Relaxed crystal structures

HfZr4N4 (I4/m), relaxed in r2SCAN:
{"group": "I4/m", "cell": {"a": 7.173, "c": 4.663}, "sites": [["Hf", "2a", 0, 0, 0], ["Zr", "8h", 0.1933, 0.3953, 0], ["N", "8h", 0.0989, 0.7016, 0]]}

Zr3N2 (R-3m), relaxed in r2SCAN:
{"group": "R-3m", "cell": {"a": 3.266, "c": 23.646}, "sites": [["Zr", "3a", 0, 0, 0], ["Zr", "6c", 0, 0, 0.2222], ["N", "6c", 0, 0, 0.3885]]}
